Relaxed structures: F-43m SiGe(110) on I4/mmm Bi2O2Se(103)

3 cells of SiGe(110) on 2 of Bi2O2Se(103), with [1-10] along [010]; the film is strained by +1.8% and −0.7% in the plane and −0.5% along its normal. The learned potential PET-MAD placed the film on the substrate, for up to three pairs of terminations. DFT then relaxed up to 6 Å on each side of the interface, with the rest of the substrate held and the rest of the film rigid, and the same atoms of each slab alone.

The interface (Bi32Ge36H6O32Se16Si36), relaxed in r2SCAN+rVV10:
158
Lattice="3.8845 0 0 0 16.8887 0 0 0 60.48" pbc="T T F"
O 1.914 6.685 7.413
O 3.856 15.13 7.413
Bi 1.919 4.446 7.942
Bi 3.861 12.89 7.942
Se 3.872 1.992 8.207
Bi 3.804 7.522 8.246
Se 1.93 10.436 8.207
Bi 1.862 15.966 8.246
O 3.864 5.377 8.751
O 1.922 13.822 8.751
O 1.933 4.138 10.137
O 3.875 12.583 10.137
Bi 1.938 1.848 10.54
Bi 3.88 10.293 10.54
Se 1.968 7.634 10.771
Se 0.026 16.078 10.771
Bi 3.873 4.982 11.09
Bi 1.931 13.427 11.09
O 3.877 2.798 11.558
O 1.934 11.242 11.558
O 1.942 1.405 12.922
O 0 9.85 12.922
Bi 0 7.597 13.458
Bi 1.942 16.041 13.458
Se 1.942 4.957 13.625
Se 0 13.402 13.625
Bi 0 2.318 13.792
Bi 1.942 10.763 13.792
O 0 0.065 14.328
O 1.942 8.509 14.328
O 0 7.169 15.734
O 1.942 15.614 15.734
Bi 0 4.916 16.269
Bi 1.942 13.361 16.269
Se 1.942 2.277 16.437
Se 0 10.721 16.437
Bi 1.942 8.082 16.604
Bi 0 16.527 16.604
O 1.942 5.829 17.139
O 0 14.274 17.139
O 0 4.489 18.545
O 1.942 12.933 18.545
Bi 0 2.236 19.081
Bi 1.942 10.68 19.081
Se 0 8.041 19.248
Se 1.942 16.485 19.248
Bi 1.942 5.402 19.416
Bi 0 13.846 19.416
O 1.942 3.149 19.951
O 0 11.593 19.951
O 0 1.809 21.357
O 1.942 10.253 21.357
Bi 1.942 8 21.892
Bi 0 16.444 21.892
Se 0 5.361 22.06
Se 1.942 13.805 22.06
Bi 1.942 2.721 22.227
Bi 0 11.166 22.227
O 1.942 0.469 22.763
O 0 8.913 22.763
O 1.941 7.641 24.146
O 0.012 15.995 24.189
Bi 1.923 5.474 24.8
Se 1.974 11.178 24.879
Bi 3.872 8.571 24.976
Bi 0.085 13.534 24.967
Bi 1.959 16.757 25.01
Se 3.849 2.633 25.277
O 3.862 6.376 25.507
O 1.979 14.635 25.738
O 1.946 5.111 27.036
O 0.09 13.155 27.163
Bi 1.786 2.904 27.525
Se 2.009 8.488 27.505
Bi 3.869 10.572 27.939
Bi 3.492 6.175 28.112
Bi 2.052 14.028 28.083
Se 2.651 0.208 28.246
O 3.848 3.574 28.788
O 2.121 11.82 29.065
Ge 0.196 15.05 30.421
Si 2.155 16.467 30.445
Si 2.091 5.551 30.486
Ge 0.127 4.131 30.567
Ge 0.144 9.876 30.644
Si 2.088 11.219 30.65
Ge 2.154 1.164 32.282
Si 0.212 2.556 32.353
Ge 2.112 6.909 32.43
Si 0.171 8.288 32.405
Ge 2.149 12.627 32.53
Si 0.215 13.97 32.519
Ge 0.191 4.034 34.301
Si 2.13 5.46 34.342
Si 2.138 16.761 34.337
Ge 0.19 9.698 34.352
Si 2.136 11.098 34.36
Ge 0.195 15.382 34.404
Ge 2.134 1.256 36.297
Si 0.193 2.664 36.297
Ge 2.134 6.885 36.297
Si 0.193 8.294 36.297
Ge 2.134 12.515 36.297
Si 0.193 13.923 36.297
Ge 0.192 4.07 38.243
Si 2.135 5.479 38.243
Ge 0.192 9.7 38.243
Si 2.135 11.109 38.243
Ge 0.192 15.329 38.243
Si 2.135 16.738 38.243
Ge 2.134 1.256 40.189
Si 0.193 2.664 40.189
Ge 2.134 6.885 40.189
Si 0.193 8.294 40.189
Ge 2.134 12.515 40.189
Si 0.193 13.923 40.189
Ge 0.192 4.07 42.135
Si 2.135 5.479 42.135
Ge 0.192 9.7 42.135
Si 2.135 11.109 42.135
Ge 0.192 15.329 42.135
Si 2.135 16.738 42.135
Ge 2.134 1.256 44.081
Si 0.193 2.664 44.082
Ge 2.134 6.885 44.081
Si 0.193 8.294 44.082
Ge 2.134 12.515 44.081
Si 0.193 13.923 44.082
Ge 0.192 4.07 46.028
Si 2.135 5.479 46.028
Ge 0.192 9.7 46.028
Si 2.135 11.109 46.028
Ge 0.192 15.329 46.028
Si 2.135 16.738 46.028
Ge 2.138 1.257 47.969
Si 0.196 2.667 47.974
Ge 2.138 6.887 47.969
Si 0.196 8.297 47.974
Ge 2.138 12.516 47.969
Si 0.196 13.926 47.974
Ge 0.2 4.077 49.913
Si 2.141 5.479 49.916
Ge 0.2 9.707 49.913
Si 2.141 11.109 49.916
Ge 0.2 15.337 49.913
Si 2.141 16.738 49.916
Ge 2.142 1.289 51.812
Si 0.2 2.653 51.828
Ge 2.142 6.919 51.812
Si 0.2 8.283 51.828
Ge 2.142 12.548 51.812
Si 0.2 13.912 51.828
H 2.142 0.421 53.081
H 0.201 3.502 53.057
H 2.142 6.05 53.081
H 0.201 9.132 53.057
H 2.142 11.68 53.081
H 0.201 14.761 53.057

The strained slab of F-43m SiGe(110) alone (Ge36H6Si36), relaxed in r2SCAN+rVV10:
78
Lattice="3.8845 0 0 0 16.8887 0 0 0 36" pbc="T T F"
Ge 0.201 3.875 6.573
Ge 0.201 9.504 6.572
Ge 0.201 15.134 6.573
Si 2.144 5.065 7.318
Si 2.143 10.694 7.319
Si 2.144 16.324 7.319
Si 0.202 2.691 8.72
Si 0.202 8.32 8.72
Si 0.202 13.949 8.72
Ge 2.144 1.292 8.767
Ge 2.144 6.921 8.768
Ge 2.144 12.551 8.768
Ge 0.2 4.047 10.708
Si 2.142 5.464 10.723
Ge 0.2 9.676 10.707
Si 2.142 11.094 10.723
Ge 0.2 15.306 10.707
Si 2.142 16.724 10.723
Ge 2.14 1.248 12.673
Si 0.199 2.657 12.673
Ge 2.14 6.878 12.673
Si 0.199 8.286 12.673
Ge 2.14 12.507 12.673
Si 0.199 13.916 12.673
Ge 0.198 4.063 14.619
Si 2.142 5.472 14.619
Ge 0.198 9.693 14.619
Si 2.142 11.101 14.619
Ge 0.198 15.322 14.619
Si 2.142 16.731 14.619
Ge 2.14 1.248 16.565
Si 0.199 2.657 16.566
Ge 2.14 6.878 16.565
Si 0.199 8.286 16.566
Ge 2.14 12.507 16.565
Si 0.199 13.916 16.566
Ge 0.198 4.063 18.511
Si 2.142 5.472 18.512
Ge 0.198 9.693 18.511
Si 2.142 11.101 18.512
Ge 0.198 15.322 18.511
Si 2.142 16.731 18.512
Ge 2.14 1.248 20.458
Si 0.199 2.657 20.458
Ge 2.14 6.878 20.458
Si 0.199 8.286 20.458
Ge 2.14 12.507 20.458
Si 0.199 13.916 20.458
Ge 0.198 4.063 22.404
Si 2.142 5.472 22.404
Ge 0.198 9.693 22.404
Si 2.142 11.101 22.404
Ge 0.198 15.322 22.404
Si 2.142 16.731 22.404
Ge 2.145 1.249 24.346
Ge 2.145 6.879 24.346
Ge 2.145 12.509 24.346
Si 0.203 2.659 24.35
Si 0.203 8.289 24.35
Si 0.203 13.919 24.35
Ge 0.206 4.07 26.289
Si 2.148 5.472 26.292
Ge 0.206 9.7 26.289
Si 2.148 11.101 26.292
Ge 0.206 15.329 26.289
Si 2.148 16.731 26.292
Ge 2.148 1.282 28.188
Si 0.207 2.646 28.204
Ge 2.148 6.911 28.188
Si 0.207 8.275 28.204
Ge 2.148 12.541 28.188
Si 0.207 13.905 28.204
H 0.207 3.495 29.433
H 0.207 9.124 29.433
H 0.207 14.754 29.433
H 2.149 0.413 29.457
H 2.149 6.043 29.457
H 2.149 11.672 29.457
